Relaxed surfaces of Pt2As (P63/mmc)

Miller indices refer to the conventional cell with roughly a = 3.6 Å, c = 9.1 Å. A slab's termination, or an adsorbate's site, needn't be the most stable one. Unless it was free, the lattice is the bulk crystal's, which may come from another functional.

A (0001) slab (4 As and 8 Pt atoms), relaxed in RPBE with the first 7 atoms held:
12
Lattice="3.6667 0 0 0 6.3509 0 0 0 23.4029" pbc="T T F"
As 0 0.005 6.482
Pt 1.833 4.982 7.183
Pt 0 2.218 7.337
Pt 1.833 1.058 9.053
Pt 0 4.234 9.053
As 0 0 10.451
As 1.833 3.175 10.451
Pt 1.833 1.041 11.808
Pt 0 4.21 11.887
Pt 1.833 5.412 13.569
Pt 0 1.809 13.685
As 1.833 3.184 14.403

A (0001) slab with H added as an adsorbate (8 As, 1 H and 16 Pt atoms), relaxed in RPBE with the first 14 atoms held:
25
Lattice="3.6667 6.3509 0 -3.6667 6.3509 0 0 0 23.4029" pbc="T T F"
As 0 0.005 6.482
As 0 6.356 6.482
Pt -1.833 4.982 7.183
Pt 1.833 4.982 7.183
Pt 0 2.218 7.337
Pt 0 8.569 7.337
Pt 0 4.234 9.053
Pt -1.833 7.409 9.053
Pt 1.833 7.409 9.053
Pt 0 10.585 9.053
As 0 0 10.451
As -1.833 3.175 10.451
As 1.833 3.175 10.451
As 0 6.351 10.451
Pt -1.843 7.401 11.818
Pt 1.795 7.429 11.787
Pt 0.077 4.105 11.897
Pt 0.055 10.671 11.953
Pt -1.419 5.519 13.62
Pt -0.051 8.363 13.636
Pt -0.104 1.749 13.742
Pt 1.617 5.607 13.689
As -1.84 3.318 14.431
As 1.693 3.284 14.382
H 2.897 6.529 14.394

A (0001) slab with H added as an adsorbate (8 As, 1 H and 16 Pt atoms), relaxed in RPBE with the first 14 atoms held:
25
Lattice="3.6667 6.3509 0 -3.6667 6.3509 0 0 0 23.4029" pbc="T T F"
As 0 0.005 6.482
As 0 6.356 6.482
Pt -1.833 4.982 7.183
Pt 1.833 4.982 7.183
Pt 0 2.218 7.337
Pt 0 8.569 7.337
Pt 0 4.234 9.053
Pt -1.833 7.409 9.053
Pt 1.833 7.409 9.053
Pt 0 10.585 9.053
As 0 0 10.451
As -1.833 3.175 10.451
As 1.833 3.175 10.451
As 0 6.351 10.451
Pt -1.835 7.394 11.811
Pt 1.835 7.394 11.811
Pt 0 4.095 11.894
Pt 0 10.598 11.904
Pt -1.699 5.4 13.558
Pt 1.699 5.4 13.558
Pt 0 8.214 13.663
Pt 0 1.788 13.766
As -1.847 3.206 14.457
As 1.847 3.206 14.457
H 0 0.962 15.111

A (0001) slab with CO added as an adsorbate (8 As, 1 C, 1 O and 16 Pt atoms), relaxed in RPBE with the first 14 atoms held:
26
Lattice="3.6667 6.3509 0 -3.6667 6.3509 0 0 0 23.4029" pbc="T T F"
As 0 0.005 6.482
As 0 6.356 6.482
Pt -1.833 4.982 7.183
Pt 1.833 4.982 7.183
Pt 0 2.218 7.337
Pt 0 8.569 7.337
Pt 0 4.234 9.053
Pt -1.833 7.409 9.053
Pt 1.833 7.409 9.053
Pt 0 10.585 9.053
As 0 0 10.451
As -1.833 3.175 10.451
As 1.833 3.175 10.451
As 0 6.351 10.451
Pt -1.833 7.32 11.814
Pt 1.833 7.397 11.792
Pt -0.129 4.294 11.964
Pt 0.129 10.645 11.964
Pt 0.033 1.926 13.645
Pt 1.833 5.483 13.579
Pt -0.033 8.277 13.645
As -1.833 3.472 13.941
Pt -1.833 6 14.139
As 1.833 3.299 14.462
C -1.833 6.004 16.004
O -1.833 6.098 17.157

A (0001) slab with CO added as an adsorbate (8 As, 1 C, 1 O and 16 Pt atoms), relaxed in RPBE with the first 14 atoms held:
26
Lattice="3.6667 6.3509 0 -3.6667 6.3509 0 0 0 23.4029" pbc="T T F"
As 0 0.005 6.482
As 0 6.356 6.482
Pt -1.833 4.982 7.183
Pt 1.833 4.982 7.183
Pt 0 2.218 7.337
Pt 0 8.569 7.337
Pt 0 4.234 9.053
Pt -1.833 7.409 9.053
Pt 1.833 7.409 9.053
Pt 0 10.585 9.053
As 0 0 10.451
As -1.833 3.175 10.451
As 1.833 3.175 10.451
As 0 6.351 10.451
Pt 0 4.184 11.85
Pt -1.844 7.404 11.806
Pt 1.844 7.404 11.806
Pt 0.001 10.743 12.001
Pt 0.001 8.387 13.585
Pt 0 1.901 13.681
Pt -1.561 5.546 13.713
Pt 1.563 5.545 13.712
As -1.804 3.249 14.468
As 1.804 3.248 14.467
C 0.001 5.859 14.997
O 0.002 6.056 16.168

A (0001) slab with CO added as an adsorbate (8 As, 1 C, 1 O and 16 Pt atoms), relaxed in RPBE with the first 14 atoms held:
26
Lattice="3.6667 6.3509 0 -3.6667 6.3509 0 0 0 23.4029" pbc="T T F"
As 0 0.005 6.482
As 0 6.356 6.482
Pt -1.833 4.982 7.183
Pt 1.833 4.982 7.183
Pt 0 2.218 7.337
Pt 0 8.569 7.337
Pt 0 4.234 9.053
Pt -1.833 7.409 9.053
Pt 1.833 7.409 9.053
Pt 0 10.585 9.053
As 0 0 10.451
As -1.833 3.175 10.451
As 1.833 3.175 10.451
As 0 6.351 10.451
Pt -1.854 7.434 11.807
Pt 1.804 7.38 11.797
Pt 0.138 4.271 11.901
Pt 0.017 10.656 11.938
Pt -0.138 1.964 13.625
Pt -1.539 5.568 13.61
Pt 0.013 8.326 13.637
Pt 1.507 5.574 13.885
As 1.745 3.163 14.411
As -1.886 3.397 14.455
C 2.178 6.139 15.542
O 2.514 6.364 16.629

A (0001) slab (8 As and 16 Pt atoms), relaxed in RPBE with the first 14 atoms held:
24
Lattice="3.6667 6.3509 0 -3.6667 6.3509 0 0 0 23.4029" pbc="T T F"
As 0 0.005 6.482
As 0 6.356 6.482
Pt -1.833 4.982 7.183
Pt 1.833 4.982 7.183
Pt 0 2.218 7.337
Pt 0 8.569 7.337
Pt 0 4.234 9.053
Pt -1.833 7.409 9.053
Pt 1.833 7.409 9.053
Pt 0 10.585 9.053
As 0 0 10.451
As -1.833 3.175 10.451
As 1.833 3.175 10.451
As 0 6.351 10.451
Pt -1.835 7.391 11.807
Pt 1.835 7.391 11.807
Pt 0 4.203 11.89
Pt 0 10.556 11.891
Pt -1.83 5.413 13.57
Pt 1.829 5.412 13.57
Pt 0 1.825 13.681
Pt 0 8.144 13.687
As -1.823 9.535 14.403
As 1.823 9.536 14.403
